Relaxed structures: Pm-3m NdHg(111) on P4/mmm CoPt(101)

1 cell of NdHg(111) on 2 of CoPt(101), with [1-10] along [1-1-1]; the film is strained by −0.6% and −1.7% in the plane and +1.2% along its normal. The learned potential PET-MAD placed the film on the substrate, for up to three pairs of terminations. DFT then relaxed up to 6 Å on each side of the interface, with the rest of the substrate held and the rest of the film rigid, and the same atoms of each slab alone.

The interface (12 Co, 6 Hg, 6 Nd and 12 Pt atoms), relaxed in r2SCAN+rVV10:
36
Lattice="2.6719 4.573 0 -2.6719 4.573 0 0 0 38.4" pbc="T T F"
Co 0 1.34 6.532
Pt -1.336 3.627 6.532
Pt 1.336 3.627 6.532
Co 0 5.913 6.532
Co 0 2.901 8.701
Pt -1.336 5.188 8.701
Pt 1.336 5.188 8.701
Co 0 7.474 8.701
Co 0 4.463 10.869
Pt -1.336 6.749 10.869
Pt 1.336 6.749 10.869
Co 0 9.036 10.869
Co 0.004 1.408 13.011
Pt 1.332 3.706 13.042
Co -0.009 5.984 13.022
Pt -1.338 3.707 13.054
Co 0.058 2.966 15.229
Pt -1.34 5.255 15.234
Pt 1.332 5.308 15.162
Co -0.066 7.537 15.223
Pt -1.341 2.32 17.34
Co 0.108 4.498 17.285
Co 2.554 4.497 17.285
Pt -1.341 6.77 17.57
Hg -1.337 4.073 19.518
Nd 1.335 5.55 19.899
Hg 1.334 2.462 21.399
Nd -1.339 3.961 22.591
Hg 1.333 5.462 23.584
Nd 1.334 2.402 24.719
Hg -1.338 3.926 25.829
Nd 1.343 5.439 26.995
Hg 1.345 2.383 28.303
Nd -1.325 3.896 29.383
Hg 1.346 5.414 30.684
Nd 1.354 2.354 31.603

The strained slab of Pm-3m NdHg(111) alone (6 Hg and 6 Nd atoms), relaxed in r2SCAN+rVV10:
12
Lattice="2.6719 4.573 0 -2.6719 4.573 0 0 0 25.6" pbc="T T F"
Hg -1.341 3.885 6.877
Nd 1.331 5.387 7.732
Hg 1.331 2.332 8.734
Nd -1.343 3.871 9.977
Hg 1.329 5.39 11.034
Nd 1.329 2.333 12.145
Hg -1.343 3.857 13.255
Nd 1.338 5.37 14.421
Hg 1.341 2.314 15.729
Nd -1.33 3.827 16.809
Hg 1.341 5.346 18.11
Nd -1.323 6.858 19.029

The interface (12 Co, 6 Hg, 6 Nd and 12 Pt atoms), relaxed in r2SCAN+rVV10:
36
Lattice="2.6719 4.573 0 -2.6719 4.573 0 0 0 38.4" pbc="T T F"
Co 0 1.34 6.688
Pt -1.336 3.627 6.688
Pt 1.336 3.627 6.688
Co 0 5.913 6.688
Co 0 2.901 8.856
Pt -1.336 5.188 8.856
Pt 1.336 5.188 8.856
Co 0 7.474 8.856
Co 0 4.463 11.025
Pt -1.336 6.749 11.025
Pt 1.336 6.749 11.025
Co 0 9.036 11.025
Co -0.005 1.412 13.108
Pt -1.345 3.707 13.228
Pt 1.338 3.71 13.224
Co 0.007 5.991 13.155
Co 0.026 3.016 15.345
Pt -1.34 5.426 15.298
Pt 1.367 5.409 15.319
Co 0.033 7.661 15.552
Co -0.022 4.468 17.119
Co -2.6 4.592 17.631
Pt -1.279 2.266 17.788
Pt -1.297 6.874 17.789
Nd 0.096 4.706 19.554
Hg 0.095 7.816 20.223
Nd 0.101 1.732 21.39
Hg 0.119 4.862 22.711
Nd 0.12 7.92 23.597
Hg 0.123 1.846 24.731
Nd 0.123 4.895 25.841
Hg 0.124 7.95 27.069
Nd 0.125 1.859 28.163
Hg 0.127 4.913 29.398
Nd 0.131 7.968 30.526
Hg 0.13 1.888 31.42

The strained slab of Pm-3m NdHg(111) alone (6 Hg and 6 Nd atoms), relaxed in r2SCAN+rVV10:
12
Lattice="2.6719 4.573 0 -2.6719 4.573 0 0 0 25.6" pbc="T T F"
Nd 0.137 4.912 6.986
Hg 0.137 7.984 7.74
Nd 0.138 1.822 9.072
Hg 0.139 4.874 10.116
Nd 0.14 7.946 11.275
Hg 0.141 1.871 12.318
Nd 0.141 4.92 13.429
Hg 0.142 7.975 14.657
Nd 0.143 1.884 15.75
Hg 0.144 4.938 16.985
Nd 0.149 7.993 18.114
Hg 0.147 1.913 19.007
